Relaxed structures: Co(0001) on SrO(110) (rock salt structure)

The metal film is strained to fit the substrate, and the learned potential PET-MAD placed it. DFT then relaxed the substrate's upper half and the film's two nearest planes, with the rest of the film rigid.

The interface (44 Co, 15 O and 15 Sr atoms), relaxed in r2SCAN+rVV10:
74
Lattice="3.6347 5.1403 0 -7.2695 5.1403 0 0 0 26.4249" pbc="T T F"
Sr -3.636 5.14 5.5
Sr -0.001 5.14 5.5
Sr 3.634 5.14 5.5
O -0.001 2.57 5.587
O -3.635 7.71 5.587
O 0 7.71 5.587
O -5.453 5.14 7.137
O -1.818 5.14 7.137
O 1.816 5.14 7.137
Sr -1.818 2.57 7.178
Sr 1.817 2.57 7.178
Sr -1.818 7.71 7.178
Sr 0 0 9.046
O -3.635 2.57 9.046
O 0 2.57 9.046
Sr -3.635 5.14 9.046
Sr 0 5.14 9.046
O -3.635 7.71 9.046
Sr -1.782 2.582 10.818
O -1.813 5.171 10.811
Sr 1.811 2.567 10.903
O -5.484 5.124 10.881
O 1.849 5.141 10.864
Sr -1.831 7.715 10.87
Sr -3.619 5.076 12.54
Sr -0.003 5.248 12.524
O -3.489 2.591 12.598
O -0.055 2.715 12.577
O -3.639 7.585 12.615
Sr -3.644 10.261 12.65
Co -2.931 2.642 14.429
Co -0.4 2.956 14.423
Co -3.758 7.356 14.516
Co -1.153 0.948 15.34
Co 1.707 3.792 15.338
Co -2.036 4.71 15.273
Co -5.976 6.544 15.34
Co -1.505 7.462 15.331
Co -4.41 4.759 15.391
Co 0.126 5.555 15.405
Co -3.115 9.371 15.438
Co -2.695 6.32 17.06
Co -1.702 2.244 17.153
Co 0.61 2.669 17.222
Co -4.303 8.16 17.195
Co -0.007 0.311 17.348
Co -3.297 3.968 17.265
Co -0.968 4.494 17.334
Co -0.349 6.826 17.32
Co -1.978 8.658 17.333
Co 1.357 4.984 17.352
Co -4.972 5.881 17.359
Co -1.226 0.874 19.333
Co -2.878 2.743 19.333
Co -0.565 3.211 19.333
Co 1.748 3.678 19.333
Co -4.531 4.613 19.333
Co -2.218 5.08 19.333
Co 0.095 5.547 19.333
Co -6.183 6.482 19.333
Co -3.87 6.949 19.333
Co -1.557 7.416 19.333
Co -3.209 9.286 19.333
Co 0.095 0.407 21.337
Co -1.557 2.276 21.337
Co 0.756 2.743 21.337
Co -3.209 4.145 21.337
Co -0.896 4.613 21.337
Co 1.417 5.08 21.337
Co -4.861 6.015 21.337
Co -2.548 6.482 21.337
Co -0.235 6.949 21.337
Co -4.2 8.351 21.337
Co -1.887 8.818 21.337

The substrate's slab alone (15 O and 15 Sr atoms), relaxed in r2SCAN+rVV10:
30
Lattice="3.6347 5.1403 0 -7.2695 5.1403 0 0 0 26.4249" pbc="T T F"
Sr -3.636 5.14 5.5
Sr -0.001 5.14 5.5
Sr 3.634 5.14 5.5
O -0.001 2.57 5.587
O -3.635 7.71 5.587
O 0 7.71 5.587
O -5.453 5.14 7.137
O -1.818 5.14 7.137
O 1.816 5.14 7.137
Sr -1.818 2.57 7.178
Sr 1.817 2.57 7.178
Sr -1.818 7.71 7.178
Sr 0 0 9.046
O -3.635 2.57 9.046
O 0 2.57 9.046
Sr -3.635 5.14 9.046
Sr 0 5.14 9.046
O -3.635 7.71 9.046
Sr -1.818 2.571 10.914
Sr 1.817 2.571 10.914
Sr -1.818 7.712 10.914
O -5.453 5.141 10.954
O -1.818 5.142 10.954
O 1.817 5.141 10.954
O -3.635 2.572 12.504
O -0.001 2.572 12.504
O -3.635 7.713 12.504
Sr -0.001 0.003 12.591
Sr -3.636 5.143 12.591
Sr -0.001 5.143 12.591

The strained film alone (44 Co atoms), relaxed in r2SCAN+rVV10:
44
Lattice="3.6347 5.1403 0 -7.2695 5.1403 0 0 0 26.4249" pbc="T T F"
Co -2.667 2.341 14.873
Co -0.354 2.808 14.873
Co 1.959 3.276 14.873
Co -4.319 4.21 14.873
Co -2.006 4.678 14.873
Co 0.307 5.145 14.873
Co 2.62 5.612 14.873
Co -5.971 6.08 14.873
Co -3.658 6.547 14.873
Co -1.345 7.014 14.873
Co -2.997 8.883 14.873
Co -1.367 1.816 16.818
Co 0.946 2.283 16.818
Co -3.019 3.685 16.818
Co -0.706 4.153 16.818
Co 1.607 4.62 16.818
Co -6.984 5.087 16.818
Co -4.671 5.555 16.818
Co -2.358 6.022 16.818
Co -0.045 6.489 16.818
Co -4.01 7.891 16.818
Co -1.697 8.358 16.818
Co -2.672 2.339 18.878
Co -0.359 2.806 18.878
Co 1.954 3.273 18.878
Co -4.324 4.208 18.878
Co -2.011 4.675 18.878
Co 0.302 5.142 18.878
Co 2.615 5.61 18.878
Co -5.976 6.077 18.878
Co -3.663 6.544 18.878
Co -1.35 7.012 18.878
Co -3.002 8.881 18.878
Co -1.35 1.871 20.882
Co 0.963 2.339 20.882
Co -3.002 3.741 20.882
Co -0.689 4.208 20.882
Co 1.624 4.675 20.882
Co -6.967 5.142 20.882
Co -4.654 5.61 20.882
Co -2.341 6.077 20.882
Co -0.028 6.544 20.882
Co -3.994 7.946 20.882
Co -1.681 8.414 20.882
